Relaxed structures: I4/mmm In(110) on P4132 Nb3Al2C(100)

9 cells of In(110) on 2 of Nb3Al2C(100), with [1-1-1] along [011]; the film is strained by +0.9% and +0.0% in the plane and −0.7% along its normal. The learned potential PET-MAD placed the film on the substrate, for up to three pairs of terminations. DFT then relaxed up to 6 Å on each side of the interface, with the rest of the substrate held and the rest of the film rigid, and the same atoms of each slab alone.

The interface (Al28C14In45Nb42), relaxed in r2SCAN+rVV10:
129
Lattice="7.0812 7.0812 0 -7.0812 7.0812 0 0 0 35.84" pbc="T T F"
Nb -3.674 9.784 6.715
Nb 3.408 9.784 6.715
Al -1.211 1.227 6.81
Al -1.211 8.309 6.81
C -2.685 4.335 7.211
C -2.685 11.416 7.211
Nb -5.634 7.479 7.393
Nb 1.447 7.479 7.393
Al 0.618 3.098 7.464
Al 0.618 10.18 7.464
Nb -1.05 5.552 7.712
Nb -1.05 12.633 7.712
Nb -4.407 5.018 8.353
Nb 2.674 5.018 8.353
Al -3.059 7.577 8.518
Al 4.022 7.577 8.518
C 0.828 6.151 8.849
C 0.828 13.232 8.849
Nb -2.078 3.198 9.001
Nb -2.078 10.279 9.001
Al 2.272 2.285 9.329
Al 2.272 9.366 9.329
Nb -0.31 0.871 9.52
Nb -0.31 7.952 9.52
Nb 0.309 4.458 10.105
Nb 0.309 11.539 10.105
Al -2.277 5.825 10.295
Al 4.804 5.825 10.295
C -0.851 2.649 10.707
Nb -5.009 6.78 10.68
Nb 2.072 6.78 10.68
C -0.85 9.731 10.707
Al -4.047 4.059 11.078
Al 3.035 4.059 11.078
Nb -2.651 8.54 11.293
Nb 4.43 8.54 11.293
Nb 0.885 2.087 11.896
Nb 0.885 9.168 11.896
Al -0.498 6.583 12.077
Al 6.583 6.583 12.077
Nb -1.454 3.857 12.464
C -4.426 7.966 12.464
C 2.655 7.966 12.464
Nb -1.454 10.938 12.464
Al 1.272 4.813 12.851
Al 1.272 11.894 12.851
Nb -3.22 6.209 13.018
Nb 3.857 6.213 13.019
Nb -3.863 9.757 13.651
Nb 3.224 9.757 13.659
Al -1.258 1.28 13.857
Al -1.255 8.361 13.854
C -2.652 4.473 14.229
C 4.41 4.474 14.222
Nb -5.623 7.401 14.247
Nb 1.458 7.405 14.253
Al 0.501 3.053 14.647
Al 0.508 10.127 14.647
Nb -0.855 5.633 14.837
Nb -0.875 12.714 14.824
Nb -4.423 5.006 15.428
Nb 2.65 5.024 15.44
Al -3.019 7.602 15.598
Al 4.043 7.603 15.601
Nb -2.11 3.231 15.941
Nb -2.109 10.311 15.916
C 0.837 13.247 16.046
C 0.859 6.197 16.09
Al -4.794 9.354 16.35
Al 2.281 9.357 16.385
Nb -0.297 0.92 16.637
Nb -0.285 8.027 16.65
Nb 0.245 11.415 17.244
Nb 0.252 4.375 17.26
Al -2.24 5.9 17.367
Al 4.837 5.915 17.369
Nb -4.922 6.785 17.598
Nb 2.142 6.745 17.746
C -1.006 2.698 17.791
C -1.051 9.796 17.789
Al -4.084 4.145 18.125
Al 3.083 4.08 18.063
Nb -2.71 8.609 18.282
Nb 4.403 8.605 18.258
In 1.377 2.009 19.098
In 1.429 9.233 19.158
In -0.264 13.609 19.349
In -0.49 6.925 19.404
In -1.631 3.881 19.679
In -1.662 10.979 19.727
In 1.365 4.834 20.245
In -3.791 6.322 20.246
In 3.656 6.791 20.364
In -2.341 8.569 21.577
In -1.132 1.246 21.696
In 0.284 10.134 21.886
In 3.429 10.089 21.888
In 1.007 12.999 22.069
In 1.699 2.477 22.194
In -1.307 5.447 22.168
In 1.336 7.244 22.328
In 4.05 4.768 22.456
In -0.684 2.493 24.622
In -3.044 4.854 24.622
In 1.677 4.854 24.622
In -5.405 7.214 24.622
In -0.684 7.214 24.622
In 4.037 7.214 24.622
In -3.044 9.575 24.622
In 1.677 9.575 24.622
In -0.684 11.935 24.622
In 1.678 2.488 26.941
In -0.683 4.848 26.941
In 4.038 4.849 26.941
In -3.043 7.209 26.941
In 1.677 7.209 26.941
In 6.398 7.209 26.941
In -0.683 9.569 26.941
In 4.038 9.569 26.941
In 1.677 11.93 26.941
In -0.683 2.492 29.261
In -3.043 4.853 29.261
In 1.678 4.853 29.261
In -5.404 7.213 29.261
In -0.683 7.213 29.261
In 4.038 7.213 29.261
In -3.043 9.573 29.261
In 1.678 9.573 29.261
In -0.683 11.934 29.261

The strained slab of I4/mmm In(110) alone (In45), relaxed in r2SCAN+rVV10:
45
Lattice="7.0812 7.0812 0 -7.0812 7.0812 0 0 0 22.4" pbc="T T F"
In -0.824 2.655 6.395
In -3.176 5.021 6.391
In 1.552 5.006 6.387
In -5.536 7.381 6.392
In -0.809 7.378 6.392
In 3.898 7.384 6.398
In -3.168 9.731 6.399
In 1.543 9.742 6.393
In -0.818 12.104 6.388
In 1.544 2.664 8.83
In -0.811 5.025 8.824
In 3.906 5.027 8.829
In -3.171 7.385 8.833
In 1.543 7.384 8.829
In 6.261 7.39 8.83
In -0.811 9.753 8.831
In 3.898 9.757 8.834
In 1.542 12.116 8.826
In -0.815 2.688 11.205
In -3.175 5.049 11.205
In 1.545 5.049 11.205
In -5.536 7.409 11.205
In -0.815 7.409 11.205
In 3.906 7.409 11.205
In -3.175 9.77 11.205
In 1.545 9.77 11.205
In -0.815 12.13 11.205
In 1.546 2.683 13.524
In -0.814 5.044 13.524
In 3.907 5.044 13.524
In -3.174 7.404 13.524
In 1.546 7.404 13.524
In 6.267 7.404 13.524
In -0.814 9.764 13.524
In 3.907 9.764 13.524
In 1.546 12.125 13.524
In -0.814 2.687 15.844
In -3.174 5.048 15.844
In 1.547 5.048 15.844
In -5.535 7.408 15.844
In -0.814 7.408 15.844
In 3.907 7.408 15.844
In -3.174 9.768 15.844
In 1.547 9.768 15.844
In -0.814 12.129 15.844

The interface (Al28C14In45Nb42), relaxed in r2SCAN+rVV10:
129
Lattice="7.0812 7.0812 0 -7.0812 7.0812 0 0 0 35.84" pbc="T T F"
Al -4.86 9.173 6.606
Al 2.221 9.173 6.606
Nb -0.238 0.921 6.83
Nb -0.238 8.002 6.83
Nb 0.284 4.331 7.358
Al -2.228 5.972 7.415
Al 4.853 5.972 7.415
Nb 0.283 11.413 7.358
C -0.903 2.674 7.798
C -0.903 9.755 7.798
Nb -5.025 6.737 8.044
Nb 2.056 6.737 8.044
Al -4.041 4.046 8.181
Al 3.04 4.046 8.181
Nb -2.639 8.597 8.444
Nb 4.442 8.597 8.444
Nb 0.87 2.095 9.136
Nb 0.87 9.177 9.136
Al -0.485 6.569 9.235
Al -0.485 13.65 9.235
Nb -1.438 3.858 9.629
Nb -1.438 10.939 9.629
C -4.421 7.979 9.656
C 2.661 7.979 9.656
Al 1.28 4.802 10.025
Al 1.28 11.883 10.025
Nb -3.22 6.193 10.209
Nb 3.861 6.193 10.209
Nb -3.845 9.734 10.85
Nb 3.236 9.734 10.85
Al -1.275 8.349 11.021
Al 5.806 8.349 11.021
C -2.651 4.428 11.406
Nb -5.623 7.383 11.423
Nb 1.458 7.383 11.423
C -2.651 11.509 11.406
Al 0.497 3.045 11.816
Al 0.497 10.127 11.816
Nb -0.885 5.627 11.982
Nb -0.885 12.709 11.982
Nb -4.426 4.994 12.615
Nb 2.655 4.994 12.615
Al -3.042 7.58 12.797
Al 4.039 7.58 12.797
Nb -2.09 3.228 13.194
C -6.187 6.187 13.199
C 0.89 6.185 13.193
Nb -2.091 10.304 13.194
Al -4.815 9.345 13.588
Al 2.266 9.34 13.576
Nb -0.318 0.868 13.747
Nb -0.321 7.949 13.745
Nb 0.333 4.415 14.38
Nb 0.327 11.496 14.379
Al -2.281 5.803 14.58
Al 4.8 5.792 14.574
C -0.874 2.615 14.947
C -0.881 9.696 14.947
Nb 2.084 6.743 14.988
Nb -5.001 6.752 15
Al 3.035 11.104 15.338
Al 3.041 4.022 15.36
Nb 4.423 8.525 15.544
Nb -2.672 8.531 15.564
Nb 0.865 2.081 16.194
Nb 0.868 9.159 16.175
Al -0.491 6.567 16.281
Al -0.5 13.652 16.285
Nb -1.464 3.84 16.636
C 2.682 7.966 16.749
Nb -1.453 10.914 16.651
C -4.422 7.996 16.783
Al 1.271 4.732 17.116
Al 1.273 11.831 17.098
Nb 3.843 6.132 17.384
Nb -3.227 6.188 17.4
Nb 3.304 9.69 17.947
Nb -3.763 9.727 18.007
Al -1.282 8.305 18.083
Al 5.793 8.322 18.075
Nb -5.658 7.257 18.347
Nb 1.434 7.256 18.318
C -2.67 4.389 18.355
C -2.617 11.503 18.463
In -0.852 5.553 19.238
In 0.656 9.901 19.2
In 0.609 2.83 19.306
In -0.793 12.744 19.277
In -4.421 4.875 19.861
In 2.559 5.064 19.908
In -3.491 7.747 20.221
In 3.74 7.913 20.243
In -1.98 10.245 20.565
In 0.792 7.445 21.332
In -0.726 1.597 21.875
In -5.867 6.466 22.029
In -3.267 3.377 22.083
In -0.447 4.67 22.104
In 4.84 5.775 22.251
In 2.452 3.248 22.377
In 0.403 10.268 22.484
In -1.984 7.595 22.658
In 0.362 2.883 24.78
In -1.998 5.243 24.78
In 2.723 5.243 24.78
In -4.359 7.604 24.78
In 0.362 7.604 24.78
In 5.083 7.604 24.78
In -1.998 9.964 24.78
In 2.723 9.964 24.78
In 0.362 12.324 24.78
In 0.363 0.517 27.099
In -1.997 2.877 27.099
In 2.724 2.877 27.099
In -4.358 5.238 27.099
In 0.363 5.238 27.099
In 5.084 5.238 27.099
In -1.997 7.598 27.099
In 2.724 7.598 27.099
In 0.363 9.959 27.099
In 0.364 2.881 29.418
In -1.997 5.242 29.418
In 2.724 5.242 29.418
In -4.357 7.602 29.418
In 0.364 7.602 29.418
In 5.084 7.602 29.418
In -1.997 9.963 29.418
In 2.724 9.963 29.418
In 0.363 12.323 29.418

The interface (Al28C14In45Nb42), relaxed in r2SCAN+rVV10:
129
Lattice="7.0812 7.0812 0 -7.0812 7.0812 0 0 0 35.84" pbc="T T F"
C -2.552 4.5 6.623
Nb -5.492 7.45 6.647
Nb 1.589 7.45 6.647
C -2.552 11.582 6.623
Al 0.4 2.97 6.786
Al 0.4 10.052 6.786
Nb -0.827 5.526 6.898
Nb -0.827 12.607 6.898
Nb -4.379 4.99 7.43
Nb 2.702 4.99 7.43
Al -2.957 7.614 7.692
Al 4.124 7.614 7.692
C -6.181 6.184 8.093
C 0.901 6.184 8.093
Nb -2.094 3.253 8.259
Nb -2.094 10.335 8.259
Al 2.28 2.288 8.554
Al 2.28 9.369 8.554
Nb -0.319 0.88 8.691
Nb -0.319 7.962 8.691
Nb 0.309 4.469 9.304
Nb 0.309 11.55 9.304
Al -2.279 5.838 9.507
Al 4.802 5.838 9.507
C -0.85 2.65 9.931
Nb -4.982 6.764 9.898
Nb 2.099 6.764 9.898
C -0.85 9.731 9.931
Al -4.04 4.067 10.287
Al 3.041 4.067 10.287
Nb -2.655 8.532 10.497
Nb 4.426 8.532 10.497
Nb 0.891 2.083 11.113
Nb 0.891 9.165 11.113
Al -0.497 6.584 11.285
Al 6.585 6.584 11.285
Nb -1.454 3.857 11.672
C -4.426 7.966 11.672
C 2.655 7.966 11.672
Nb -1.454 10.938 11.672
Al 1.272 4.813 12.059
Al 1.272 11.894 12.059
Nb -3.224 6.196 12.24
Nb 3.857 6.196 12.24
Nb -3.864 9.744 12.886
Nb 3.222 9.739 12.892
Al 5.812 8.348 13.058
Al -1.269 8.354 13.057
C -2.658 4.429 13.448
Nb -5.613 7.401 13.442
Nb 1.461 7.397 13.431
C 4.425 4.432 13.453
Al 0.508 3.041 13.841
Al 0.519 10.119 13.845
Nb -0.883 5.612 14.015
Nb -0.88 12.691 14.021
Nb -4.408 4.999 14.686
Nb 2.655 4.994 14.669
Al -3.043 7.596 14.825
Al 4.029 7.586 14.819
Nb -2.099 3.196 15.209
C -6.162 6.202 15.226
C 0.904 6.206 15.226
Nb -2.094 10.289 15.207
Nb -0.322 7.933 15.735
Al -4.827 9.32 15.656
Al 2.281 9.352 15.676
Nb -0.331 0.834 15.755
Nb 0.264 4.428 16.435
Nb 0.279 11.511 16.413
Al -2.288 5.827 16.543
Al 4.786 5.854 16.584
C -0.919 2.638 16.952
Nb -4.968 6.806 16.951
Nb 2.101 6.75 16.969
C -0.898 9.755 16.963
Al 3 3.973 17.347
Al 2.86 11.095 17.528
Nb 4.45 8.545 17.552
Nb -2.582 8.59 17.576
Nb 0.821 9.123 18.112
Nb 0.771 2.046 18.157
Al -0.457 6.677 18.261
Al -0.395 13.66 18.251
In -1.565 3.822 19.006
In -1.31 11.124 19.007
In 1.284 4.821 19.352
In -3.127 6.212 19.391
In 2.711 7.416 19.824
In -3.826 9.691 20.033
In -5.646 7.213 20.353
In 5.53 8.191 20.38
In 1.816 10.503 20.388
In -0.843 8.457 20.499
In -1.345 12.549 21.652
In -1.032 5.588 21.853
In 0.577 2.766 21.951
In 2.839 4.999 22.024
In -2.877 3.046 22.342
In 1.44 7.891 22.514
In -3.12 7.971 22.462
In 1.557 12.447 22.59
In -0.86 3.115 24.705
In -3.221 5.476 24.705
In 1.5 5.476 24.705
In -5.581 7.836 24.705
In -0.86 7.836 24.705
In 3.86 7.836 24.705
In -3.221 10.196 24.705
In 1.5 10.196 24.705
In -0.86 12.557 24.705
In 1.501 3.11 27.024
In -0.859 5.47 27.024
In 3.862 5.47 27.024
In -3.22 7.831 27.024
In 1.501 7.831 27.024
In 6.222 7.831 27.024
In -0.859 10.191 27.024
In 3.861 10.191 27.024
In 1.501 12.552 27.024
In -0.859 3.114 29.343
In -3.22 5.474 29.343
In 1.501 5.474 29.343
In -5.58 7.835 29.343
In -0.859 7.835 29.343
In 3.862 7.835 29.343
In -3.219 10.195 29.343
In 1.501 10.195 29.343
In -0.859 12.556 29.343
